Relaxed crystal structures

NaLi2ScBr6 (C2), relaxed in r2SCAN+rVV10:
{"group": "C2", "cell": {"a": 6.712, "b": 11.621, "c": 7.092, "beta": 108.95}, "sites": [["Na", "2a", 0, 0, 0], ["Li", "2b", 0, 0.5027, 0.5], ["Li", "2b", 0, 0.8388, 0.5], ["Sc", "2b", 0, 0.1698, 0.5], ["Br", "4c", 0.2406, 0.0083, 0.7275], ["Br", "4c", 0.2394, 0.3322, 0.7248], ["Br", "4c", 0.2485, 0.1703, 0.2756]]}

Li3ScBr6 (C2), relaxed in r2SCAN+rVV10:
{"group": "C2", "cell": {"a": 6.688, "b": 11.508, "c": 6.682, "beta": 109.54}, "sites": [["Li", "2a", 0, 0.0075, 0], ["Li", "2b", 0, 0.5, 0.5], ["Li", "2b", 0, 0.8384, 0.5], ["Sc", "2b", 0, 0.17, 0.5], ["Br", "4c", 0.2377, 0.0065, 0.7473], ["Br", "4c", 0.245, 0.3336, 0.739], ["Br", "4c", 0.246, 0.1659, 0.2616]]}

ScBr3 (R-3), relaxed in r2SCAN+rVV10:
{"group": "R-3", "cell": {"a": 6.655, "c": 18.725}, "sites": [["Sc", "6c", 0, 0, 0.1664], ["Br", "18f", 0.334, 0.3169, 0.0854]]}

ScBr3 (R-3c), relaxed in r2SCAN+rVV10:
{"group": "R-3c", "cell": {"a": 6.581, "c": 18.053}, "sites": [["Sc", "6b", 0, 0, 0], ["Br", "18e", 0.6623, 0, 0.25]]}

NaBr3 (C2/m), relaxed in r2SCAN:
{"group": "C2/m", "cell": {"a": 7.197, "b": 4.889, "c": 8.191, "beta": 112.98}, "sites": [["Na", "2a", 0, 0, 0], ["Br", "2c", 0, 0, 0.5], ["Br", "4i", 0.7231, 0, 0.1875]]}

LiBr3 (C2/m), relaxed in r2SCAN+rVV10:
{"group": "C2/m", "cell": {"a": 6.685, "b": 4.21, "c": 8.102, "beta": 111.29}, "sites": [["Li", "2a", 0, 0, 0], ["Br", "2c", 0, 0, 0.5], ["Br", "4i", 0.7338, 0, 0.1818]]}

ScBr3 (C2/c), relaxed in r2SCAN+rVV10:
{"group": "C2/c", "cell": {"a": 6.768, "b": 11.371, "c": 6.608, "beta": 111.6}, "sites": [["Sc", "4e", 0, 0.5865, 0.25], ["Br", "4c", 0.25, 0.25, 0], ["Br", "8f", 0.2372, 0.4223, 0.5113]]}

LiScBr4 (P2/c), relaxed in r2SCAN+rVV10:
{"group": "P2/c", "cell": {"a": 6.206, "b": 7.649, "c": 6.654, "beta": 92.76}, "sites": [["Sc", "2e", 0, 0.1455, 0.25], ["Li", "2f", 0.5, 0.6169, 0.25], ["Br", "4g", 0.2384, 0.8863, 0.4305], ["Br", "4g", 0.2541, 0.3754, 0.4165]]}

LiScBr4 (P2/m), relaxed in r2SCAN+rVV10:
{"group": "P2/m", "cell": {"a": 6.209, "b": 3.889, "c": 6.591, "beta": 94.51}, "sites": [["Sc", "1a", 0, 0, 0], ["Li", "1h", 0.5, 0.5, 0.5], ["Br", "2m", 0.263, 0, 0.3292], ["Br", "2n", 0.2302, 0.5, 0.8428]]}

LiScBr4 (Pmc21), relaxed in r2SCAN+rVV10:
{"group": "Pmc2_1", "cell": {"a": 3.872, "b": 6.214, "c": 13.212}, "sites": [["Sc", "2a", 0, 0.2299, 0], ["Li", "2b", 0.5, 0.2379, 0.252], ["Br", "2a", 0, 0.4658, 0.1636], ["Br", "2b", 0.5, 0.4751, 0.922], ["Br", "2b", 0.5, -0.0146, 0.0811], ["Br", "2a", 0, -0.0083, 0.8383]]}

LiScBr4 (P2), relaxed in r2SCAN+rVV10:
{"group": "P2", "cell": {"a": 6.196, "b": 7.732, "c": 6.614, "beta": 91.57}, "sites": [["Sc", "1a", 0, 0.138, 0], ["Sc", "1b", 0, 0.8557, 0.5], ["Li", "1c", 0.5, 0.5989, 0], ["Li", "1b", 0, 0.3852, 0.5], ["Br", "2e", 0.2422, 0.8822, 0.1751], ["Br", "2e", 0.239, 0.1144, 0.6742], ["Br", "2e", 0.2501, 0.3637, 0.1714], ["Br", "2e", 0.2514, 0.6267, 0.6609]]}
